Relaxed structures from a DFT study of NH2 adsorbed on Mo(110) precovered with 7.1 F per nm²

They can include metastable forms and reference structures, such as a clean host or a free molecule. Learned potentials proposed many of the starting structures, and made any amorphous part.

A slab (F8H2Mo64N), relaxed in rev-vdW-DF2 with the first 32 atoms held:
75
Lattice="10.9074 0 0 -3.6358 10.2836 0 0 0 22.5" pbc="T T F"
Mo 0 0 6
Mo 2.727 0 6
Mo 5.454 0 6
Mo 8.181 0 6
Mo -0.909 2.571 6
Mo 1.818 2.571 6
Mo 4.545 2.571 6
Mo 7.272 2.571 6
Mo -1.818 5.142 6
Mo 0.909 5.142 6
Mo 3.636 5.142 6
Mo 6.363 5.142 6
Mo -2.727 7.713 6
Mo 0 7.713 6
Mo 2.727 7.713 6
Mo 5.454 7.713 6
Mo 0.909 1.285 8.226
Mo 3.636 1.285 8.226
Mo 6.363 1.285 8.226
Mo 9.089 1.285 8.226
Mo 0 3.856 8.226
Mo 2.727 3.856 8.226
Mo 5.454 3.856 8.226
Mo 8.181 3.856 8.226
Mo -0.909 6.427 8.226
Mo 1.818 6.427 8.226
Mo 4.545 6.427 8.226
Mo 7.272 6.427 8.226
Mo -1.818 8.998 8.226
Mo 0.909 8.998 8.226
Mo 3.636 8.998 8.226
Mo 6.363 8.998 8.226
Mo 4.511 10.271 10.438
Mo 2.702 0.026 10.469
Mo 10.889 0.013 10.511
Mo 7.288 2.548 10.489
Mo 10.006 2.539 10.511
Mo 1.816 2.569 10.461
Mo 4.546 2.577 10.452
Mo 3.639 5.146 10.46
Mo 6.358 5.146 10.463
Mo 9.088 5.141 10.454
Mo 0.899 5.15 10.451
Mo -2.728 7.716 10.459
Mo 0.004 7.713 10.458
Mo 2.715 7.705 10.464
Mo 5.458 7.703 10.464
Mo 1.823 10.282 10.459
Mo 3.767 1.281 12.603
Mo 0.003 3.827 12.553
Mo 2.563 3.837 12.609
Mo 5.581 3.873 12.637
Mo 8.14 4.028 12.635
Mo 1.866 6.262 12.646
Mo 7.441 6.452 12.642
Mo 3.672 8.852 12.633
Mo -1.66 9.011 12.609
Mo 6.175 8.987 12.636
Mo 0.874 9.163 12.638
Mo 6.311 1.457 12.656
Mo 4.37 6.407 12.659
Mo -0.941 6.596 12.659
Mo 9.118 1.112 12.791
Mo 0.815 1.284 12.844
F 2.703 2.266 14.144
F -1.325 4.064 14.218
F 4.984 5.137 14.236
F 0.486 6.533 14.224
F 6.789 7.694 14.211
F 2.273 9.005 14.212
F 7.561 1.208 14.281
F -2.312 10.016 14.283
N 10.372 1.487 14.469
H -0.78 2.358 14.952
H 10.536 0.752 15.164

A slab (F8H2Mo64N), relaxed in rev-vdW-DF2 with the first 32 atoms held:
75
Lattice="10.9074 0 0 -3.6358 10.2836 0 0 0 22.5" pbc="T T F"
Mo 0 0 6
Mo 2.727 0 6
Mo 5.454 0 6
Mo 8.181 0 6
Mo -0.909 2.571 6
Mo 1.818 2.571 6
Mo 4.545 2.571 6
Mo 7.272 2.571 6
Mo -1.818 5.142 6
Mo 0.909 5.142 6
Mo 3.636 5.142 6
Mo 6.363 5.142 6
Mo -2.727 7.713 6
Mo 0 7.713 6
Mo 2.727 7.713 6
Mo 5.454 7.713 6
Mo 0.909 1.285 8.226
Mo 3.636 1.285 8.226
Mo 6.363 1.285 8.226
Mo 9.089 1.285 8.226
Mo 0 3.856 8.226
Mo 2.727 3.856 8.226
Mo 5.454 3.856 8.226
Mo 8.181 3.856 8.226
Mo -0.909 6.427 8.226
Mo 1.818 6.427 8.226
Mo 4.545 6.427 8.226
Mo 7.272 6.427 8.226
Mo -1.818 8.998 8.226
Mo 0.909 8.998 8.226
Mo 3.636 8.998 8.226
Mo 6.363 8.998 8.226
Mo 7.27 10.248 10.438
Mo 2.7 0.006 10.489
Mo 8.17 0.001 10.465
Mo -0.89 2.558 10.51
Mo 1.786 2.567 10.51
Mo 4.544 2.569 10.454
Mo 7.275 2.571 10.46
Mo -1.785 5.127 10.468
Mo 0.908 5.139 10.46
Mo 3.647 5.135 10.451
Mo 6.362 5.145 10.459
Mo 0.004 7.716 10.452
Mo 2.729 7.718 10.46
Mo 5.449 7.699 10.465
Mo 8.176 7.717 10.46
Mo 1.823 10.281 10.464
Mo 9.142 1.108 12.634
Mo 3.808 1.305 12.633
Mo 6.332 1.453 12.642
Mo 2.699 3.849 12.552
Mo 8.14 4.012 12.61
Mo 1.852 6.269 12.608
Mo 4.37 6.417 12.647
Mo -0.957 6.548 12.603
Mo 7.44 6.45 12.639
Mo 6.211 8.984 12.634
Mo 0.881 9.124 12.637
Mo 5.621 3.883 12.66
Mo 3.674 8.828 12.659
Mo -1.64 9.007 12.658
Mo 0.74 1.257 12.789
Mo 0.028 3.766 12.844
F 0.326 5.865 14.143
F 7.72 1.256 14.211
F 3.37 2.681 14.218
F 5.088 5.208 14.225
F 6.817 7.713 14.213
F 2.275 8.99 14.236
F 9.306 3.735 14.283
F -2.294 10.103 14.282
N 0.673 2.562 14.469
H 1.573 2.633 14.954
H -0.075 2.471 15.164

A slab (F8H2Mo64N), relaxed in rev-vdW-DF2 with the first 32 atoms held:
75
Lattice="10.9074 0 0 -3.6358 10.2836 0 0 0 22.5" pbc="T T F"
Mo 0 0 6
Mo 2.727 0 6
Mo 5.454 0 6
Mo 8.181 0 6
Mo -0.909 2.571 6
Mo 1.818 2.571 6
Mo 4.545 2.571 6
Mo 7.272 2.571 6
Mo -1.818 5.142 6
Mo 0.909 5.142 6
Mo 3.636 5.142 6
Mo 6.363 5.142 6
Mo -2.727 7.713 6
Mo 0 7.713 6
Mo 2.727 7.713 6
Mo 5.454 7.713 6
Mo 0.909 1.285 8.226
Mo 3.636 1.285 8.226
Mo 6.363 1.285 8.226
Mo 9.089 1.285 8.226
Mo 0 3.856 8.226
Mo 2.727 3.856 8.226
Mo 5.454 3.856 8.226
Mo 8.181 3.856 8.226
Mo -0.909 6.427 8.226
Mo 1.818 6.427 8.226
Mo 4.545 6.427 8.226
Mo 7.272 6.427 8.226
Mo -1.818 8.998 8.226
Mo 0.909 8.998 8.226
Mo 3.636 8.998 8.226
Mo 6.363 8.998 8.226
Mo 7.269 10.248 10.435
Mo 2.698 0.013 10.483
Mo 5.458 0 10.466
Mo 8.171 -0.001 10.463
Mo -0.892 2.559 10.509
Mo 1.791 2.57 10.499
Mo 4.545 2.573 10.457
Mo 7.274 2.571 10.459
Mo -1.789 5.13 10.471
Mo 0.899 5.146 10.464
Mo 3.644 5.138 10.454
Mo 6.363 5.146 10.46
Mo -2.727 7.713 10.457
Mo 0.006 7.717 10.458
Mo 2.727 7.718 10.464
Mo 5.451 7.697 10.463
Mo 9.133 1.103 12.63
Mo 3.808 1.315 12.633
Mo 6.332 1.461 12.647
Mo 2.654 3.88 12.569
Mo 8.141 4.018 12.62
Mo 1.857 6.27 12.637
Mo 4.379 6.424 12.646
Mo 7.443 6.451 12.638
Mo -0.938 6.575 12.626
Mo -1.65 9.011 12.645
Mo 6.213 8.977 12.632
Mo 0.878 9.157 12.635
Mo 5.627 3.887 12.657
Mo 3.677 8.833 12.655
Mo 0.728 1.24 12.786
Mo 0.027 3.74 12.799
F 7.736 1.291 14.217
F 3.338 2.688 14.209
F 5.068 5.194 14.224
F 0.426 6.276 14.216
F 6.819 7.705 14.214
F 2.27 8.99 14.226
F 9.359 3.883 14.284
F -2.3 10.099 14.279
N 0.646 2.552 14.454
H 1.542 2.613 14.948
H -0.109 2.483 15.143

A slab (F8H2Mo64N), relaxed in rev-vdW-DF2 with the first 32 atoms held:
75
Lattice="10.9074 0 0 -3.6358 10.2836 0 0 0 22.5" pbc="T T F"
Mo 0 0 6
Mo 2.727 0 6
Mo 5.454 0 6
Mo 8.181 0 6
Mo -0.909 2.571 6
Mo 1.818 2.571 6
Mo 4.545 2.571 6
Mo 7.272 2.571 6
Mo -1.818 5.142 6
Mo 0.909 5.142 6
Mo 3.636 5.142 6
Mo 6.363 5.142 6
Mo -2.727 7.713 6
Mo 0 7.713 6
Mo 2.727 7.713 6
Mo 5.454 7.713 6
Mo 0.909 1.285 8.226
Mo 3.636 1.285 8.226
Mo 6.363 1.285 8.226
Mo 9.089 1.285 8.226
Mo 0 3.856 8.226
Mo 2.727 3.856 8.226
Mo 5.454 3.856 8.226
Mo 8.181 3.856 8.226
Mo -0.909 6.427 8.226
Mo 1.818 6.427 8.226
Mo 4.545 6.427 8.226
Mo 7.272 6.427 8.226
Mo -1.818 8.998 8.226
Mo 0.909 8.998 8.226
Mo 3.636 8.998 8.226
Mo 6.363 8.998 8.226
Mo 5.441 0.004 10.472
Mo 10.896 0.004 10.464
Mo -0.897 2.573 10.464
Mo 1.833 2.567 10.49
Mo 4.54 2.572 10.489
Mo 7.275 2.573 10.469
Mo -1.813 5.136 10.474
Mo 0.927 5.134 10.464
Mo 3.629 5.141 10.478
Mo 6.377 5.136 10.45
Mo -2.722 7.703 10.461
Mo 0 7.707 10.467
Mo 2.73 7.713 10.465
Mo 5.446 7.715 10.464
Mo -0.904 10.267 10.458
Mo 4.55 10.278 10.453
Mo 6.559 1.27 12.589
Mo 2.701 3.752 12.641
Mo -0.033 3.997 12.626
Mo 4.604 6.264 12.646
Mo 7.122 6.411 12.627
Mo 6.405 8.836 12.64
Mo -1.971 8.975 12.639
Mo 1.073 9.021 12.645
Mo 0.96 1.11 12.663
Mo 3.504 1.225 12.72
Mo 9.159 1.412 12.655
Mo 5.332 3.882 12.659
Mo 8.331 3.858 12.683
Mo -0.721 6.447 12.658
Mo 1.791 6.583 12.652
Mo 3.615 9.162 12.658
F 6.574 2.913 14.075
F 3.954 2.879 14.155
F 7.945 5.322 14.21
F 3.197 6.389 14.226
F -1.301 7.758 14.224
F 5.011 8.96 14.243
N -0.411 1.266 14.333
F 1.286 3.81 14.256
F 0.476 10.218 14.278
H 10.419 0.449 14.949
H -0.318 2.096 14.929

A slab (F8H2Mo64N), relaxed in rev-vdW-DF2 with the first 32 atoms held:
75
Lattice="10.9074 0 0 -3.6358 10.2836 0 0 0 22.5" pbc="T T F"
Mo 0 0 6
Mo 2.727 0 6
Mo 5.454 0 6
Mo 8.181 0 6
Mo -0.909 2.571 6
Mo 1.818 2.571 6
Mo 4.545 2.571 6
Mo 7.272 2.571 6
Mo -1.818 5.142 6
Mo 0.909 5.142 6
Mo 3.636 5.142 6
Mo 6.363 5.142 6
Mo -2.727 7.713 6
Mo 0 7.713 6
Mo 2.727 7.713 6
Mo 5.454 7.713 6
Mo 0.909 1.285 8.226
Mo 3.636 1.285 8.226
Mo 6.363 1.285 8.226
Mo 9.089 1.285 8.226
Mo 0 3.856 8.226
Mo 2.727 3.856 8.226
Mo 5.454 3.856 8.226
Mo 8.181 3.856 8.226
Mo -0.909 6.427 8.226
Mo 1.818 6.427 8.226
Mo 4.545 6.427 8.226
Mo 7.272 6.427 8.226
Mo -1.818 8.998 8.226
Mo 0.909 8.998 8.226
Mo 3.636 8.998 8.226
Mo 6.363 8.998 8.226
Mo 0.876 5.129 10.439
Mo 0.004 0.003 10.46
Mo 2.722 0.004 10.464
Mo 5.452 -0.001 10.453
Mo 8.17 0.009 10.451
Mo 1.823 2.561 10.464
Mo 4.544 2.574 10.46
Mo 7.276 2.571 10.459
Mo 9.987 2.563 10.465
Mo -1.813 5.14 10.46
Mo 3.618 5.155 10.511
Mo 6.337 5.168 10.469
Mo -2.725 7.718 10.452
Mo 0.015 7.69 10.489
Mo 2.734 7.681 10.511
Mo 5.451 7.711 10.46
Mo 9.138 1.118 12.646
Mo 3.805 1.311 12.642
Mo 0.037 3.709 12.633
Mo 2.542 3.847 12.635
Mo 5.612 3.87 12.609
Mo 8.146 4.022 12.638
Mo 7.401 6.423 12.604
Mo -1.69 9.014 12.637
Mo 3.637 8.969 12.553
Mo 6.2 8.977 12.608
Mo 0.87 9.169 12.635
Mo 0.735 1.265 12.659
Mo 6.332 1.452 12.659
Mo -0.96 6.599 12.657
Mo 1.846 6.257 12.79
Mo 4.451 6.424 12.845
F 6.327 7.401 14.143
F 7.759 1.392 14.224
F 3.154 2.554 14.211
F -1.364 3.858 14.212
F 2.311 9.21 14.219
F -2.283 10.282 14.236
F 4.963 4.876 14.284
F 0.289 6.345 14.282
N 3.099 6.631 14.469
H 2.859 7.503 14.953
H 3.263 5.898 15.167
